Relaxed surfaces of Li2MgGeTe4 (I-42m)

Miller indices refer to the conventional cell with roughly a = 6.3 Å, c = 12.4 Å. A slab's termination, or an adsorbate's site, needn't be the most stable one. Unless it was free, the lattice is the bulk crystal's, which may come from another functional.

A (101) slab (6 Ge, 12 Li, 6 Mg and 24 Te atoms), relaxed in r2SCAN:
48
Lattice="6.2617 0 0 0 14.1046 0 0 0 31.1524" pbc="T T F"
Te 1.792 12.112 7.82
Te 5.237 4.048 8.115
Li 2.731 4.929 8.569
Li 0.412 9.85 8.684
Te 1.39 7.32 8.964
Te 4.401 1.158 9.257
Mg 6.152 13.107 9.501
Ge 3.166 12.919 9.879
Ge 0.01 5.397 10.066
Te 4.672 10.688 10.454
Te 1.723 3.568 10.785
Li 3.064 8.332 10.945
Li 6.16 1.686 11.396
Te 4.783 6.446 11.945
Te 1.46 13.444 11.912
Mg 6.216 11.189 12.76
Mg 3.187 4.377 12.988
Te 1.734 9.115 13.353
Te 4.775 2.17 13.719
Li 0.051 7.088 14.067
Li 2.965 0.131 14.183
Te 4.519 12.022 14.827
Te 1.442 4.981 15.133
Ge 3.117 9.909 15.42
Ge 6.248 2.909 15.732
Te 4.573 7.837 16.019
Te 1.388 0.796 16.325
Li 6.096 12.686 16.969
Li 3.181 5.73 17.085
Te 1.644 10.648 17.433
Te 4.864 3.703 17.799
Mg 0.056 8.441 18.164
Mg 3.086 1.629 18.392
Te 1.652 6.371 19.208
Te 4.591 13.478 19.24
Li 3.029 11.132 19.756
Li 6.195 4.486 20.207
Te 4.853 9.249 20.368
Te 1.541 2.129 20.699
Ge 3.141 7.42 21.087
Ge 0.036 14.003 21.273
Mg 3.021 13.815 21.652
Te 1.27 11.659 21.895
Te 4.521 5.497 22.189
Li 3.543 2.967 22.469
Li 5.862 7.888 22.584
Te 2.106 8.77 23.037
Te 4.922 0.705 23.333

A (101) slab (6 Ge, 12 Li, 6 Mg and 24 Te atoms), relaxed in r2SCAN with the first 20 atoms held:
48
Lattice="7.716 0 0 2.6346 11.4461 0 0 0 30.3603" pbc="T T F"
Mg 2.635 4.595 11.979
Mg 7.81 10.318 11.979
Te 1.342 2.199 12.771
Te 6.517 7.922 12.771
Li 6.493 2.882 13.381
Li 3.952 8.605 13.381
Te 5.116 0.668 14.172
Te 2.575 6.391 14.172
Ge 2.635 1.17 14.784
Ge 7.81 6.893 14.784
Te 6.517 4.716 15.396
Te 3.977 10.439 15.396
Li 3.952 5.18 16.187
Li 9.127 10.903 16.187
Te 2.738 2.818 16.797
Te 7.914 8.541 16.797
Mg 7.81 3.467 17.589
Mg 5.269 9.19 17.589
Te 6.517 1.071 18.382
Te 3.977 6.794 18.382
Te 3.485 2.801 7.116
Te 9.424 9.857 7.413
Li 6.624 9.669 7.878
Te 7.242 1.023 8.119
Te 5.016 7.559 8.444
Li 3.827 5.047 8.53
Ge 4.829 1.928 9.017
Ge 2.739 8.312 9.391
Te 1.459 6.046 9.675
Te 6.259 11.288 9.947
Li 1.15 0.751 10.425
Li 6.504 6.316 10.469
Te 5.253 3.767 10.937
Te 2.779 9.9 11.419
Li 3.857 1.446 18.849
Li 8.96 7.69 19.27
Te 7.754 5.075 19.873
Te 5.86 10.427 19.968
Ge 5.215 5.549 20.398
Ge 0.414 0.043 20.695
Mg 6.367 2.526 20.786
Mg 4.115 8.447 20.794
Te 3.751 3.448 20.857
Te 9.445 9.231 21.591
Li 6.895 8.982 22.031
Li 1.342 3.925 22.162
Te 5.311 6.793 22.638
Te 7.794 1.691 22.901

A (001) slab (2 Ge, 4 Li, 2 Mg and 8 Te atoms), relaxed in r2SCAN:
16
Lattice="6.2617 0 0 0 6.2617 0 0 0 26.9585" pbc="T T F"
Li 0 3.131 7.957
Te 1.86 1.504 8.716
Te 4.402 4.758 8.716
Mg 0 0 10.302
Ge 3.131 3.131 10.315
Te 4.632 1.696 11.895
Te 1.63 4.565 11.895
Li 3.131 0 13.412
Li 0 3.131 13.547
Te 1.501 1.435 15.063
Te 4.761 4.827 15.063
Ge 0 0 16.644
Mg 3.131 3.131 16.657
Te 4.99 1.627 18.242
Te 1.271 4.635 18.242
Li 3.131 0 19.002

A (116) slab (6 Ge, 12 Li, 6 Mg and 24 Te atoms), relaxed in r2SCAN with the first 20 atoms held:
48
Lattice="8.8553 0 0 0 14.7096 0 0 0 27.635" pbc="T T F"
Te 4.428 10.877 12.331
Te 2.072 3.393 12.389
Te 6.784 3.393 12.389
Te 0 10.621 12.453
Li 2.214 6.071 12.866
Li 6.642 6.071 12.866
Mg 0 13.426 12.866
Ge 4.428 13.426 12.866
Te 0 6.879 14.233
Te 2.356 14.104 14.292
Te 6.499 14.104 14.292
Te 4.428 6.622 14.356
Li 2.214 2.073 14.769
Li 6.642 2.073 14.769
Ge 0 9.428 14.769
Mg 4.428 9.428 14.769
Te 4.428 2.881 16.136
Te 2.072 10.106 16.194
Te 6.784 10.106 16.194
Te 0 2.624 16.258
Te 4.426 3.406 8.532
Te 0.006 3.496 8.629
Ge 4.431 6.195 8.613
Li 2.227 1.678 9.091
Li 6.63 1.698 9.075
Mg 0.007 6.054 9.668
Te 6.446 7.144 10.282
Te 2.42 7.152 10.279
Te 8.842 0.078 10.383
Te 4.416 14.562 10.528
Ge 8.854 2.562 11.047
Mg 4.428 2.558 11.13
Li 2.255 9.707 11.198
Li 6.598 9.681 11.23
Li 6.425 12.767 16.538
Mg 0.001 5.428 16.688
Ge 4.442 5.431 16.685
Li 2.025 12.88 16.739
Te 6.486 6.353 18.021
Te 8.532 13.386 17.995
Li 2.13 8.362 18.159
Te 2.374 5.757 18.275
Ge 0.024 1.143 18.422
Mg 4.92 1.483 18.483
Te 3.735 13.732 18.862
Li 6.817 4.412 19.735
Te 2.301 1.164 19.862
Te 7.098 1.86 20.2

A (114) slab (4 Ge, 8 Li, 4 Mg and 16 Te atoms), relaxed in r2SCAN with the first 12 atoms held:
32
Lattice="8.8553 0 0 4.4277 10.8789 0 0 0 24.6077" pbc="T T F"
Te 8.855 1.068 10.937
Mg 4.428 3.671 11.018
Ge 8.855 3.671 11.018
Te 4.428 0.836 11.102
Te 2.072 4.587 12.303
Te 6.784 4.587 12.303
Li 6.642 7.308 12.304
Li 11.069 7.308 12.304
Te 8.855 8.342 13.509
Ge 4.428 0.067 13.59
Mg 8.855 0.067 13.59
Te 4.428 8.111 13.674
Ge 4.405 7.076 7.984
Te 4.295 4.432 8.374
Te 8.906 4.327 8.552
Mg 9.107 7.018 9.137
Li 6.534 5.301 9.404
Te 6.592 8.052 9.556
Te 11.423 8.241 9.694
Li 6.655 0.004 9.838
Li 6.624 10.705 9.994
Li 2.929 3.544 14.666
Li 6.76 3.557 14.784
Te 2.418 0.917 14.949
Te 6.534 0.864 14.995
Ge 4.142 7.446 16.2
Mg 8.076 7.805 16.164
Te 4.752 4.909 16.623
Te 7.511 5.107 16.823
Li 11.874 10.052 17.107
Te 10.695 7.592 17.433
Te 5.754 8.901 17.528
